Relaxed surfaces of BaSr2Mg6N6 (P-31m)

Miller indices refer to the conventional cell with roughly a = 6.3 Å, c = 6.4 Å. A slab's termination, or an adsorbate's site, needn't be the most stable one. Unless it was free, the lattice is the bulk crystal's, which may come from another functional.

A (2-1-11) slab (4 Ba, 24 Mg, 24 N and 8 Sr atoms), relaxed in r2SCAN+rVV10:
60
Lattice="9.0062 0 0 2.4354 8.6706 0 0 0 25.9516" pbc="T T F"
Mg 0.326 0.247 8.129
Mg 7.112 3.117 8.151
Mg 4.924 6.004 8.151
Ba 9.142 6.928 8.257
N 7.488 1.128 8.61
Sr 4.58 1.218 8.625
N 5.265 3.99 8.615
Sr 2.411 4.08 8.625
N 3.111 6.904 8.61
N 1.894 1.435 8.985
N 8.698 4.31 9.033
N 6.502 7.209 9.033
Mg 9.048 2.316 9.697
Mg 6.866 5.203 9.709
Mg 4.676 8.085 9.697
Mg 7.076 0.766 10.676
Mg 4.878 3.696 10.702
Mg 2.652 6.606 10.676
N 5.239 1.652 11.366
N 3.007 4.597 11.366
N 9.821 7.442 11.413
Ba 2.466 1.869 11.638
Sr 9.319 4.798 11.575
Sr 7.139 7.674 11.575
N 8.631 1.995 11.75
N 6.426 4.87 11.707
N 4.254 7.77 11.75
Mg 6.808 2.848 12.356
Mg 4.582 5.784 12.356
Mg 11.417 8.652 12.395
Mg 4.914 1.413 13.596
Mg 2.689 4.349 13.596
Mg 9.522 7.216 13.557
N 3.07 2.327 14.244
N 9.872 5.202 14.202
N 7.678 8.097 14.202
Ba 7.031 5.328 14.313
Sr 9.184 2.399 14.377
Sr 4.793 8.193 14.377
N 11.118 8.425 14.538
N 6.49 2.6 14.586
N 4.258 5.545 14.586
Mg 4.619 3.5 15.249
Mg 6.845 0.591 15.275
Mg 2.42 6.43 15.275
Mg 2.631 1.994 16.243
Mg 9.454 4.881 16.255
Mg 7.256 7.782 16.255
N 9.804 2.886 16.918
N 5.43 8.658 16.918
N 7.603 5.761 16.967
N 6.386 0.293 17.341
Sr 7.085 3.117 17.326
N 4.231 3.207 17.337
Sr 4.917 5.978 17.326
N 2.009 6.069 17.341
Ba 0.355 0.269 17.694
Mg 4.572 1.192 17.801
Mg 2.384 4.079 17.801
Mg 9.17 6.95 17.822

A (0001) slab (2 Ba, 12 Mg, 12 N and 4 Sr atoms), relaxed in r2SCAN+rVV10:
30
Lattice="6.281 0 0 -3.1405 5.4395 0 0 0 27.0604" pbc="T T F"
Mg 2.104 0 7.891
Mg -1.052 1.822 7.891
Mg 2.089 3.618 7.891
N 4.159 0 8.474
N 1.061 1.838 8.474
N -2.079 3.601 8.474
Ba 0 0 10.296
Sr 3.141 1.813 10.302
Sr 0 3.626 10.302
N 2.117 0 12.145
N -1.059 1.834 12.145
N 2.082 3.606 12.145
Mg 4.179 0 12.703
Mg 1.051 1.821 12.703
Mg -2.089 3.619 12.703
Mg 2.103 0 14.357
Mg -1.051 1.821 14.357
Mg 2.089 3.619 14.357
N 4.164 0 14.916
N 1.059 1.834 14.916
N -2.082 3.606 14.916
Ba 0 0 16.765
Sr 3.141 1.813 16.759
Sr 0 3.626 16.759
N 2.122 0 18.586
N -1.061 1.838 18.586
N 2.079 3.601 18.586
Mg 4.177 0 19.169
Mg 1.052 1.822 19.169
Mg -2.089 3.618 19.169

A (2-1-11) slab (6 Ba, 36 Mg, 36 N and 12 Sr atoms), relaxed in r2SCAN+rVV10 with the first 30 atoms held:
90
Lattice="9.0062 0 0 2.4354 8.6706 0 0 0 31.5995" pbc="T T F"
Mg 9.517 7.212 13.548
Mg 4.891 1.421 13.561
Mg 2.691 4.324 13.561
N 9.859 5.17 14.242
N 7.644 8.094 14.242
N 3.018 2.287 14.275
Sr 9.251 2.461 14.388
Ba 7.061 5.351 14.388
Sr 4.871 8.241 14.388
N 6.478 2.608 14.533
N 4.263 5.532 14.533
N 11.104 8.415 14.501
Mg 6.796 0.61 15.215
Mg 4.606 3.49 15.228
Mg 2.425 6.378 15.215
Mg 2.701 2.047 16.372
Mg 9.517 4.927 16.385
Mg 7.316 7.83 16.385
N 3.043 0.005 17.066
N 0.828 2.929 17.066
N 7.644 5.793 17.099
Ba 0.245 0.186 17.212
Sr 7.061 3.076 17.212
Sr 4.871 5.966 17.212
N 4.288 3.25 17.325
N 6.453 0.366 17.357
N 2.098 6.114 17.357
Mg 4.616 1.212 18.039
Mg 2.415 4.116 18.039
Mg 9.231 6.996 18.052
Mg 0.318 0.241 8.134
Mg 7.107 3.116 8.151
Mg 4.922 5.999 8.151
Ba 9.138 6.925 8.263
N 7.48 1.126 8.618
Sr 4.581 1.216 8.626
N 5.262 3.988 8.625
Sr 2.41 4.081 8.626
N 3.107 6.897 8.618
N 1.885 1.429 8.978
N 8.693 4.308 9.032
N 6.498 7.204 9.032
Mg 9.039 2.314 9.693
Mg 6.86 5.199 9.709
Mg 4.672 8.077 9.693
Mg 7.072 0.768 10.691
Mg 4.881 3.699 10.717
Mg 2.652 6.6 10.691
N 5.232 1.652 11.37
N 3.005 4.59 11.37
N 9.81 7.435 11.412
Ba 2.454 1.86 11.605
Sr 9.296 4.792 11.564
Sr 7.127 7.654 11.564
N 6.449 4.887 11.72
N 8.641 2.005 11.752
N 4.267 7.777 11.752
Mg 6.818 2.86 12.379
Mg 4.597 5.79 12.379
Mg 11.424 8.657 12.406
Mg 9.495 2.677 19.221
Mg 7.324 5.55 19.193
Mg 5.145 8.417 19.221
N 7.672 3.532 19.848
N 5.475 6.431 19.848
N 0.858 0.65 19.879
Sr 7.016 0.745 20.035
Ba 4.852 3.677 19.995
Sr 2.615 6.553 20.035
N 4.301 0.947 20.23
N 2.074 3.885 20.23
N 8.937 6.773 20.187
Mg 2.426 1.838 20.882
Mg 9.241 4.769 20.908
Mg 7.09 7.607 20.908
Mg 0.446 0.338 21.89
Mg 7.273 3.223 21.907
Mg 5.07 6.13 21.907
N 7.62 1.229 22.567
N 5.421 4.108 22.621
N 3.243 7.003 22.567
N 2.044 1.549 22.974
Sr 4.896 1.456 22.973
Sr 2.725 4.32 22.973
N 8.833 4.411 22.982
N 6.635 7.311 22.982
Ba 9.61 7.283 23.337
Mg 9.206 2.421 23.449
Mg 4.82 8.208 23.449
Mg 6.989 5.296 23.466
